Relaxed structures from a DFT study of the (212) twin boundary in MnP-type NiSi

They can include metastable forms and reference structures, such as a clean host or a free molecule. Learned potentials proposed many of the starting structures, and made any amorphous part.

The cleaved cell (62 Ni and 62 Si atoms), relaxed in r2SCAN:
124
Lattice="7.5588 0 0 -3.4559 7.6763 0 0 0 38.8757" pbc="T T F"
Si 4.406 0.342 6.891
Si 0.479 0.73 6.944
Ni 2.556 1.539 7.219
Ni 5.999 1.934 7.432
Ni 4.33 3.694 7.547
Si 2.133 3.804 7.498
Si 4.647 5.921 7.873
Ni 2.909 7.357 8.045
Si -1.039 4.182 8.1
Si 1.199 5.883 8.163
Ni 0.529 2.492 8.446
Ni -0.841 6.49 8.682
Ni 4.276 0.942 9.135
Si 2.048 1.038 9.355
Ni 3.058 5.082 9.4
Si 4.59 3.138 9.642
Si 6.512 1.262 9.728
Ni -2.961 7.128 9.966
Si 1.577 3.508 10.209
Ni -0.732 3.526 10.385
Ni 0.867 5.695 10.676
Si -1.363 5.77 10.869
Ni 3.107 2.072 11.186
Si 4.628 0.239 11.263
Si 3.059 6.116 11.411
Ni 4.6 4.262 11.586
Si 1.52 0.528 11.813
Ni 6.837 0.66 11.991
Ni 0.898 2.767 12.4
Si 6.175 2.859 12.546
Ni -0.344 6.848 12.748
Si 1.169 5.003 12.851
Si 3.108 3.184 13.153
Ni 4.609 1.333 13.272
Si -1.927 5.322 13.403
Ni 3.378 5.43 13.589
Ni -2.558 7.549 13.998
Si 2.765 7.668 14.213
Ni -0.356 3.915 14.36
Si 1.171 2.081 14.586
Si 3.094 0.251 14.772
Ni 1.147 6.12 14.816
Si 5.633 2.372 15.154
Ni 3.377 2.457 15.358
Ni 5.003 4.619 15.561
Si 2.717 4.705 15.747
Ni -0.331 1.047 16.127
Si -2.252 6.873 16.173
Si -0.37 5.07 16.252
Ni 1.161 3.182 16.55
Si 2.204 7.143 16.667
Ni -0.065 7.226 17.008
Ni 4.995 1.622 17.417
Ni 3.786 5.726 17.478
Si 2.673 1.739 17.598
Si 5.264 3.851 17.732
Ni 1.113 0.178 18.206
Si -0.333 2.202 18.219
Si 2.23 4.296 18.309
Ni -0.068 4.57 18.335
Si 4.943 0.536 19.412
Si -0.706 6.579 19.385
Ni 3.646 2.694 19.482
Ni 5.185 5.075 19.521
Si 3.458 6.689 19.45
Ni 1.34 5.912 20.045
Ni -0.257 3.755 20.497
Si -0.477 1.504 20.699
Si 2.031 3.793 20.692
Ni -2.395 7.43 20.766
Si 5.114 3.56 21.165
Si 2.586 1.367 21.268
Ni 3.562 5.381 21.395
Ni 4.822 1.319 21.585
Ni -0.247 6.841 21.995
Si 1.949 6.709 22.24
Ni 1.011 2.674 22.394
Si -0.507 4.58 22.557
Ni 7.054 0.51 22.821
Si -2.395 6.375 22.768
Si 2.548 4.254 23.176
Ni 4.808 4.165 23.344
Ni 3.215 2.013 23.609
Si 5.491 1.921 23.787
Ni 0.966 5.648 24.095
Si -0.527 7.488 24.191
Si 1 1.601 24.362
Ni -0.493 3.464 24.523
Si 2.58 7.178 24.733
Ni -2.727 7.077 24.945
Ni 3.218 4.953 25.335
Si -2.071 4.858 25.492
Ni 4.442 0.88 25.672
Si 2.925 2.713 25.812
Si 1.002 4.534 26.062
Ni -0.501 6.392 26.181
Si 6.027 2.407 26.322
Ni 0.732 2.293 26.55
Ni 6.673 0.182 26.92
Si 1.361 0.056 27.174
Ni 4.443 3.802 27.293
Si 2.909 5.636 27.513
Si 0.995 7.46 27.683
Ni 2.907 1.605 27.8
Si -1.526 5.326 28.059
Ni 0.725 5.23 28.24
Ni -0.914 3.084 28.475
Si 1.35 3.004 28.8
Ni 4.438 6.679 28.962
Si 6.371 0.849 29.089
Si 4.409 2.67 29.221
Ni 2.881 4.595 29.527
Ni 4.149 0.472 29.843
Si 1.868 0.593 29.809
Ni -0.977 6.069 30.199
Ni 0.212 1.99 30.574
Si -1.275 3.798 30.633
Si 1.232 5.922 30.591
Ni 2.965 7.261 30.923
Si 4.472 5.561 31.075
Ni 4.176 3.257 31.312
Si 1.956 3.26 31.352
Si 5.577 1.515 31.611
Ni 0.265 4.501 31.985
